Relaxed crystal structures

Cs8NaAu6 (R-3), relaxed in r2SCAN:
{"group": "R-3", "cell": {"a": 10.231, "c": 22.251}, "sites": [["Cs", "6c", 0, 0, 0.3336], ["Cs", "18f", -0.0008, 0.3335, 0.1085], ["Na", "3a", 0, 0, 0], ["Au", "18f", 0, 0.3118, 0.9455]]}

Au6Cd8Al (R-3), relaxed in r2SCAN:
{"group": "R-3", "cell": {"a": 7.893, "c": 17.229}, "sites": [["Au", "18f", 0.0008, 0.3133, 0.0516], ["Cd", "6c", 0, 0, 0.333], ["Cd", "18f", 0.0034, 0.3523, 0.8803], ["Al", "3a", 0, 0, 0]]}

LiMg8Au6 (R-3), relaxed in r2SCAN:
{"group": "R-3", "cell": {"a": 7.816, "c": 16.723}, "sites": [["Li", "3a", 0, 0, 0], ["Mg", "6c", 0, 0, 0.3334], ["Mg", "18f", 0.0001, 0.3317, 0.1153], ["Au", "18f", 0.0002, 0.6704, 0.054]]}

Cs8NaAu6 (R-3), relaxed in PBEsol:
{"group": "R-3", "cell": {"a": 9.911, "c": 21.824}, "sites": [["Cs", "6c", 0, 0, 0.3341], ["Cs", "18f", -0.0021, 0.3366, 0.1098], ["Na", "3a", 0, 0, 0], ["Au", "18f", -0.0005, 0.3037, 0.95]]}
